Relaxed structures: P4/ncc Sr3SiO5(101) on P42/mnm SnO2(110)

1 cell of Sr3SiO5(101) on 4 of SnO2(110), with [010] along [1-10]; the film is strained by +0.1% and −2.6% in the plane and +0.8% along its normal. The learned potential PET-MAD placed the film on the substrate, for up to three pairs of terminations. DFT then relaxed up to 6 Å on each side of the interface, with the rest of the substrate held and the rest of the film rigid, and the same atoms of each slab alone.

The strained slab of P4/ncc Sr3SiO5(101) alone (70 O, 14 Si and 42 Sr atoms), relaxed in r2SCAN+rVV10:
126
Lattice="0 6.7203 0 -12.8193 0 0 0 0 33.6" pbc="T T F"
O -10.213 6.683 6.966
O -7.405 4.735 7.131
O -2.016 1.348 7.169
Sr -10.98 4.644 7.458
Sr -4.529 1.133 7.719
O -6.673 2.28 7.848
O -0.413 5.824 7.78
Sr -8.202 0.2 7.938
O -9.335 2.84 8.031
Si -7.829 3.462 8.034
O -3.077 5.779 8.043
Si -1.726 0.028 8.075
Sr -1.678 3.549 8.235
Sr -11.582 1.193 8.257
Sr -5.233 4.625 8.498
O -12.382 3.291 9.225
O -3.832 2.659 9.441
O -1.465 0.575 9.612
O -7.547 3.99 9.579
O -5.545 6.671 9.557
O -10.285 5.528 9.787
O -8.532 0.734 10.554
Sr -6.44 2.056 10.582
Sr -12.776 5.444 10.551
Sr -9.803 3.261 10.789
O -2.183 4.292 10.758
O -11.165 0.945 10.942
Si -3.487 3.318 10.908
Si -9.9 6.633 10.917
Sr -3.433 6.614 11.024
Sr -0.491 2.049 11.318
O -4.835 4.141 11.293
Sr -6.972 5.429 11.383
O -3.077 2.25 12.065
O -7.779 3.284 12.361
O -11.988 4.02 12.43
O -9.62 5.926 12.376
O -0.953 6.651 12.55
O -5.761 0.972 12.688
Sr -8.285 1.168 13.487
Sr -1.883 4.529 13.48
O -3.916 5.921 13.497
O -10.486 2.248 13.785
Sr -5.359 3.281 13.832
Si -11.732 3.295 13.868
Si -5.326 6.648 13.867
Sr -11.701 6.669 13.91
O -6.569 5.596 13.955
O -0.318 2.546 14.229
Sr -8.78 4.527 14.241
Sr -2.364 1.166 14.252
O -11.295 4.34 15.046
O -3.283 3.3 15.186
O -5.057 0.668 15.298
O -7.448 2.562 15.365
O -9.224 6.649 15.479
O -1.214 5.611 15.619
O -12.186 0.678 16.439
Sr -10.145 2.063 16.412
Sr -3.728 5.422 16.423
O -5.937 4.35 16.712
Si -7.18 3.298 16.798
Sr -0.809 3.283 16.757
Sr -7.147 6.665 16.833
Si -0.776 6.655 16.798
O -2.019 0.985 16.879
Sr -4.223 2.059 17.176
O -8.59 4.027 17.167
Sr -10.622 5.42 17.184
O -6.747 2.253 17.976
O -11.553 3.298 18.114
O -0.525 5.926 18.235
O -2.893 4.02 18.29
O -4.677 6.651 18.41
O -9.485 0.972 18.547
Sr -12.009 1.168 19.347
Sr -5.607 4.529 19.34
O -7.64 5.921 19.357
O -1.391 2.248 19.645
Sr -9.083 3.281 19.691
Si -2.637 3.295 19.728
Si -9.05 6.648 19.727
O -10.293 5.596 19.815
Sr -2.606 6.669 19.77
Sr -6.088 1.166 20.112
O -4.042 2.546 20.089
Sr -12.504 4.527 20.101
O -2.199 4.34 20.905
O -7.007 3.3 21.046
O -8.781 0.668 21.158
O -11.172 2.562 21.224
O -0.129 6.649 21.339
O -4.938 5.611 21.479
Sr -0.995 2.058 22.239
O -3.133 0.742 22.264
Sr -7.492 5.399 22.28
Sr -4.545 3.252 22.571
Si -10.892 3.25 22.692
O -9.632 4.292 22.677
Si -4.49 6.657 22.652
O -5.781 0.926 22.824
Sr -10.982 6.599 22.848
Sr -8.012 2.074 23.045
Sr -1.521 5.402 23.03
O -12.263 4.055 23.08
O -10.491 2.138 23.808
O -2.447 3.292 24.029
O -6.518 3.925 23.989
O -0.464 0.628 24.065
O -4.148 5.989 24.119
O -8.404 6.642 24.379
Sr -2.755 1.251 25.105
Sr -6.287 0.171 25.343
Sr -9.203 4.551 25.337
Si -6.249 3.37 25.524
Si -0.164 0.096 25.606
O -4.898 2.409 25.556
O -11.469 6.216 25.602
Sr -12.597 3.541 25.69
O -7.556 2.442 25.817
O -1.308 5.618 25.788
Sr -3.447 4.475 25.86
Sr -9.794 1.28 26.152
O -5.969 4.696 26.426
O -0.604 1.366 26.509
O -10.572 3.318 26.632

The interface (166 O, 14 Si, 48 Sn and 42 Sr atoms), relaxed in r2SCAN+rVV10:
270
Lattice="0 6.7203 0 -12.8193 0 0 0 0 53.76" pbc="T T F"
O -9.616 0 6.798
O -6.411 0 6.798
O -3.206 0 6.798
O -0.001 0 6.798
O -11.217 2.111 7.971
O -8.012 2.111 7.971
O -4.807 2.111 7.971
O -1.602 2.111 7.971
O -11.218 4.6 7.969
O -8.013 4.6 7.969
O -4.808 4.6 7.969
O -1.603 4.6 7.969
Sn -11.217 6.716 7.963
Sn -8.012 6.716 7.963
Sn -4.808 6.716 7.963
Sn -1.603 6.716 7.963
Sn -9.616 3.356 8.234
Sn -6.411 3.356 8.234
Sn -3.206 3.356 8.234
Sn -0.001 3.356 8.234
O -12.818 6.716 9.411
O -9.613 6.716 9.411
O -6.408 6.716 9.411
O -3.203 6.716 9.411
O -9.615 3.359 10.227
O -6.41 3.359 10.227
O -3.205 3.359 10.227
O 0 3.359 10.227
O -11.217 1.313 11.504
O -8.012 1.313 11.504
O -4.807 1.313 11.504
O -1.602 1.313 11.504
Sn -11.217 3.358 11.547
Sn -8.012 3.358 11.547
Sn -4.808 3.358 11.547
Sn -1.603 3.358 11.547
O -11.217 5.403 11.505
O -8.012 5.403 11.505
O -4.807 5.403 11.505
O -1.603 5.403 11.505
Sn -9.615 6.718 11.457
Sn -6.41 6.718 11.457
Sn -3.205 6.718 11.457
Sn 0 6.718 11.457
O -9.614 3.36 12.803
O -6.41 3.36 12.803
O -3.205 3.36 12.803
O 0 3.36 12.803
O -9.614 0 13.551
O -6.41 0 13.551
O -3.205 0 13.551
O 0 0 13.551
Sn -11.217 0 14.857
Sn -8.012 0 14.857
Sn -4.807 0 14.857
Sn -1.602 0 14.857
O -11.217 2.054 14.857
O -8.012 2.054 14.857
O -4.807 2.054 14.857
O -1.602 2.054 14.857
Sn -9.614 3.36 14.857
Sn -6.41 3.36 14.857
Sn -3.205 3.36 14.857
Sn 0 3.36 14.857
O -11.217 4.666 14.857
O -8.012 4.666 14.857
O -4.807 4.666 14.857
O -1.602 4.666 14.857
O -9.614 0 16.164
O -6.41 0 16.164
O -3.205 0 16.164
O 0 0 16.164
O -9.614 3.36 16.912
O -6.41 3.36 16.912
O -3.205 3.36 16.912
O 0 3.36 16.912
Sn -9.614 0 18.218
Sn -6.41 0 18.218
Sn -3.205 0 18.218
Sn 0 0 18.218
O -11.217 1.306 18.218
O -8.012 1.306 18.218
O -4.807 1.306 18.218
O -1.602 1.306 18.218
Sn -11.217 3.36 18.218
Sn -8.012 3.36 18.218
Sn -4.807 3.36 18.218
Sn -1.602 3.36 18.218
O -11.217 5.414 18.218
O -8.012 5.414 18.218
O -4.807 5.414 18.218
O -1.602 5.414 18.218
O -9.614 3.36 19.524
O -6.41 3.36 19.524
O -3.205 3.36 19.524
O 0 3.36 19.524
O -9.614 0 20.272
O -6.41 0 20.272
O -3.205 0 20.272
O 0 0 20.272
Sn -11.239 0 21.545
Sn -7.998 0.004 21.512
O -11.198 2.044 21.545
O -11.21 4.682 21.544
O -4.826 4.663 21.535
O -4.811 2.043 21.564
O -8.015 2.057 21.591
O -1.612 2.05 21.614
Sn -12.797 3.353 21.609
Sn -9.624 3.37 21.622
Sn -6.411 3.354 21.563
Sn -3.212 3.368 21.555
O -8.009 4.67 21.596
O -1.588 4.66 21.581
Sn -4.805 6.713 21.586
Sn -1.599 6.714 21.6
O -9.597 0.02 22.801
O -12.794 0.034 22.936
O -3.21 6.619 22.87
O -6.454 6.705 22.887
O -12.73 3.329 23.632
O -6.393 3.35 23.615
O -3.264 3.411 23.588
O -9.634 3.411 23.681
Sn -9.615 0.035 24.742
O -4.739 1.269 24.749
Sn -1.613 3.264 24.745
Sn -6.363 0.059 24.936
O -1.733 1.213 24.894
Sn -7.975 3.425 24.863
O -4.889 5.36 24.904
O -11.167 5.471 24.916
Sn -3.237 6.568 24.932
Sn -0.011 0.051 25.026
Sn -4.802 3.303 24.987
O -1.612 5.33 24.999
O -8.024 1.299 25.061
O -11.095 1.328 25.211
O -8.02 5.525 25.224
Sn -11.183 3.461 25.415
O -0.239 3.11 26.174
O -3.201 3.232 26.288
O -6.418 3.33 26.291
O -9.308 3.357 26.312
O -6.028 0.492 26.95
O -0.244 0.049 26.967
O -3.463 6.366 27.05
O -11.294 4.478 27.426
Sr -8.068 1.542 27.728
Sr -1.323 4.725 27.73
Si -4.862 6.598 27.934
Sr -1.839 1.552 27.953
Sr -4.797 3.191 28.396
Sr -8.203 4.665 28.358
O -10.197 2.248 28.521
Sr -11.347 0.03 28.613
Si -11.339 3.39 28.627
O -5.632 5.381 28.655
O -12.778 2.705 28.868
O -4.317 0.85 29.143
O -8.835 6.622 29.326
O -2.685 3.482 29.553
O -0.724 5.954 29.827
O -6.948 2.402 29.864
O -10.97 4.238 29.964
Sr -3.278 5.576 30.712
Sr -9.589 2.19 30.882
O -11.764 0.901 31.044
O -5.245 4.158 31.02
Sr -6.676 6.651 31.001
Si -0.321 0.013 31.205
Si -6.654 3.382 31.167
Sr -0.359 3.394 31.187
O -7.947 4.371 31.188
Sr -3.712 2.132 31.495
O -1.633 0.884 31.607
Sr -10.106 5.484 31.671
O -4.644 0.043 32.422
O -12.737 5.699 32.41
O -8.801 0.706 32.646
O -6.434 2.613 32.592
O -10.585 3.337 32.767
O -2.574 4.378 32.904
Sr -11.516 1.215 33.697
O -0.729 2.607 33.714
Sr -5.098 4.575 33.703
O -7.299 5.655 34.001
Sr -2.172 6.688 34.048
Si -2.139 3.335 34.083
Sr -8.514 3.355 34.126
Si -8.545 6.702 34.085
O -3.382 2.282 34.172
O -9.95 5.953 34.446
Sr -5.593 1.213 34.458
Sr -11.996 4.572 34.469
O -8.108 1.027 35.262
O -0.096 6.707 35.402
O -1.87 4.074 35.515
O -4.261 5.968 35.581
O -6.037 3.336 35.696
O -10.846 2.298 35.836
Sr -0.541 2.108 36.639
Sr -6.958 5.469 36.628
O -8.999 4.085 36.656
O -2.75 1.036 36.929
Si -10.408 3.341 37.014
Sr -3.96 3.352 37.049
Sr -10.442 6.689 36.974
Si -3.993 6.705 37.014
O -11.651 4.392 37.095
O -5.403 0.713 37.383
Sr -7.435 2.106 37.4
Sr -1.036 5.466 37.393
O -3.561 5.66 38.193
O -8.366 6.705 38.331
O -12.525 0.706 38.506
O -10.158 2.613 38.452
O -1.49 3.337 38.626
O -6.298 4.378 38.764
Sr -2.42 1.215 39.556
O -4.453 2.607 39.574
Sr -8.822 4.575 39.563
Si -5.863 3.335 39.943
O -11.023 5.655 39.861
Si -12.269 6.702 39.945
Sr -5.896 6.688 39.908
O -7.106 2.282 40.031
Sr -12.238 3.355 39.986
Sr -9.317 1.213 40.317
Sr -2.901 4.572 40.328
O -0.855 5.953 40.305
O -11.832 1.027 41.122
O -3.82 6.707 41.262
O -5.594 4.074 41.375
O -7.985 5.968 41.441
O -9.761 3.336 41.556
O -1.751 2.298 41.696
Sr -4.244 2.116 42.437
O -12.75 4.158 42.524
Sr -10.67 5.438 42.474
O -6.426 1.015 42.748
Si -7.702 0.023 42.852
Sr -7.734 3.315 42.906
Si -1.271 3.299 42.896
Sr -1.334 0.008 43.031
O -9.092 0.819 43.143
O -2.533 4.311 43.158
Sr -4.758 5.44 43.233
Sr -11.177 2.141 43.282
O -3.543 0.627 44.163
O -0.853 2.431 44.21
O -7.351 5.807 44.165
O -5.401 3.336 44.437
O -9.912 4.066 44.363
O -11.752 6.678 44.471
Sr -5.918 1.281 45.303
Sr -9.566 0.083 45.506
Sr -12.472 4.565 45.524
O -8.071 2.477 45.612
Si -3.291 0.145 45.733
Si -9.454 3.383 45.802
O -1.796 6.224 45.766
Sr -2.937 3.623 45.86
O -4.489 5.729 45.947
O -10.683 2.356 46.13
Sr -6.595 4.512 46.101
Sr -0.193 1.353 46.465
O -3.675 1.435 46.62
O -9.09 4.669 46.737
O -0.932 3.396 46.963

The strained slab of P4/ncc Sr3SiO5(101) alone (70 O, 14 Si and 42 Sr atoms), relaxed in r2SCAN+rVV10:
126
Lattice="0 6.7203 0 -12.8193 0 0 0 0 33.6" pbc="T T F"
O -0.654 0.041 6.879
O -5.314 1.339 7.102
O -10.729 4.81 7.177
Sr -1.383 4.713 7.372
Sr -7.807 1.172 7.694
O -3.702 5.777 7.715
Sr -11.455 0.288 7.933
O -9.914 2.393 7.86
Si -4.963 0.048 8.031
O -12.608 2.875 8.029
Si -11.116 3.524 8.067
O -6.333 5.832 8.164
Sr -1.958 1.202 8.283
Sr -4.857 3.487 8.296
Sr -8.492 4.65 8.499
O -2.684 3.331 9.32
O -8.991 6.706 9.365
O -4.568 0.696 9.5
O -7.066 2.472 9.633
O -10.875 4.005 9.637
O -0.733 5.735 9.645
Sr -3.234 5.516 10.53
O -11.878 0.966 10.567
Sr -9.65 2.092 10.563
O -5.338 4.215 10.675
Sr -0.269 3.374 10.762
Sr -6.671 6.683 10.928
Si -0.322 6.699 10.891
Si -6.722 3.399 10.952
O -7.997 4.389 11.066
O -1.665 0.861 11.185
Sr -3.753 2.098 11.344
Sr -10.18 5.483 11.367
O -12.674 5.803 12.175
O -4.586 6.709 12.341
O -8.806 0.7 12.408
O -6.438 2.606 12.354
O -10.59 3.331 12.528
O -2.579 4.372 12.665
Sr -11.521 1.209 13.458
O -0.734 2.601 13.475
Sr -5.103 4.568 13.465
Si -2.144 3.328 13.845
O -7.304 5.648 13.763
Si -8.55 6.695 13.847
Sr -2.177 6.681 13.809
O -3.387 2.276 13.933
Sr -8.519 3.349 13.888
Sr -5.598 1.207 14.219
Sr -12.001 4.566 14.23
O -9.955 5.946 14.207
O -8.113 1.02 15.024
O -0.101 6.7 15.164
O -1.875 4.068 15.276
O -4.266 5.962 15.343
O -6.042 3.329 15.457
O -10.851 2.291 15.597
Sr -0.546 2.102 16.401
O -9.004 4.078 16.417
Sr -6.963 5.463 16.39
O -2.755 1.03 16.691
Sr -10.447 6.683 16.735
Si -10.413 3.335 16.776
Sr -3.965 3.345 16.811
Si -3.998 6.699 16.776
O -11.656 4.386 16.857
O -5.408 0.707 17.145
Sr -7.44 2.1 17.162
Sr -1.041 5.46 17.154
O -3.565 5.653 17.954
O -8.371 6.698 18.092
O -10.162 2.606 18.213
O -12.53 0.7 18.267
O -1.495 3.331 18.388
O -6.303 4.372 18.525
Sr -2.425 1.209 19.318
O -4.458 2.601 19.335
Sr -8.827 4.568 19.325
O -11.028 5.648 19.622
Sr -12.243 3.349 19.748
Si -5.868 3.328 19.705
Si -12.274 6.695 19.706
Sr -5.901 6.681 19.669
O -7.111 2.276 19.793
Sr -9.322 1.207 20.079
Sr -2.906 4.566 20.09
O -0.86 5.946 20.067
O -11.837 1.02 20.883
O -3.825 6.7 21.024
O -5.599 4.068 21.136
O -7.99 5.962 21.203
O -9.766 3.329 21.317
O -1.756 2.291 21.457
Sr -4.249 2.109 22.198
Sr -10.675 5.432 22.236
O -12.755 4.152 22.285
O -6.431 1.008 22.509
Si -7.706 0.017 22.614
Sr -7.739 3.309 22.668
Si -1.276 3.292 22.658
Sr -1.339 0.002 22.793
O -9.097 0.812 22.904
O -2.538 4.304 22.92
Sr -11.181 2.135 23.044
Sr -4.763 5.433 22.994
O -3.548 0.621 23.925
O -7.356 5.8 23.927
O -0.858 2.424 23.971
O -9.916 4.06 24.125
O -5.406 3.33 24.198
O -11.757 6.671 24.232
Sr -5.923 1.274 25.064
Sr -9.57 0.076 25.267
Sr -12.477 4.559 25.286
O -8.076 2.47 25.373
Si -3.296 0.139 25.495
O -1.801 6.217 25.528
Si -9.459 3.377 25.564
Sr -2.941 3.616 25.622
O -4.494 5.723 25.708
O -10.688 2.35 25.892
Sr -6.6 4.506 25.863
Sr -0.198 1.347 26.226
O -3.68 1.428 26.381
O -9.095 4.663 26.499
O -0.937 3.39 26.725
